Relaxed surfaces of TiCr3Mg4N8 (R-3m)

Miller indices refer to the conventional cell with roughly a = 5.8 Å, c = 14.8 Å. A slab's termination, or an adsorbate's site, needn't be the most stable one. Unless it was free, the lattice is the bulk crystal's, which may come from another functional.

A (01-12) slab (12 Cr, 16 Mg, 32 N and 4 Ti atoms, net moment 2.5 μB), relaxed in PBEsol with the first 32 atoms held:
64
Lattice="5.8255 0 0 0 5.9944 0 0 0 29.4236" pbc="T T F"
N 1.454 4.932 11.52
N 4.411 4.928 11.515
Mg 0.03 0.515 11.584
Mg 2.928 0.515 11.584
N 1.454 2.093 11.649
Ti 2.834 3.512 11.584
Cr 5.74 3.512 11.584
N 4.411 2.096 11.653
N 0.001 3.498 13.591
N 2.928 3.507 13.625
N 0.015 0.692 13.709
N 2.914 0.701 13.743
Cr 1.458 2.057 13.683
Cr 4.37 2.141 13.651
Mg 1.459 5.084 13.664
Mg 4.372 5.11 13.67
Cr 2.828 0.687 15.75
Ti 5.747 0.687 15.75
N 1.498 2.103 15.68
N 4.367 2.106 15.685
Mg 0.015 3.684 15.75
Mg 2.942 3.684 15.75
N 1.498 5.265 15.819
N 4.367 5.261 15.814
N 0.015 0.682 17.79
N 2.914 0.672 17.756
Mg 1.459 2.284 17.835
Mg 4.372 2.258 17.829
Cr 4.37 5.226 17.848
Cr 1.458 5.31 17.816
N 0.001 3.87 17.908
N 2.928 3.861 17.874
N 1.583 1.678 7.34
N 4.388 1.756 7.324
Mg 2.967 3.333 7.349
Mg 0.017 3.369 7.36
N 1.52 4.953 7.422
N 4.334 4.967 7.431
Ti 5.72 0.384 7.534
Cr 2.78 0.318 7.672
N 2.894 0.354 9.442
N 5.805 0.363 9.435
Mg 1.432 1.978 9.517
Mg 4.374 1.971 9.496
N 2.912 3.511 9.516
N 5.804 3.534 9.533
Cr 1.441 4.894 9.518
Cr 4.352 4.872 9.512
Mg 0.017 0.78 19.907
Mg 2.928 0.82 19.91
Cr 0.029 3.877 19.94
Ti 2.922 3.957 19.864
N 1.464 5.271 19.918
N 4.392 5.268 19.912
N 1.455 2.403 19.972
N 4.412 2.407 19.98
Cr 1.433 2.405 21.756
Cr 4.423 2.405 21.751
N 2.922 3.719 22.017
N 0.006 3.777 22
N 0.025 1.093 22.111
N 2.942 1.115 22.084
Mg 1.481 5.43 22.109
Mg 4.378 5.428 22.101
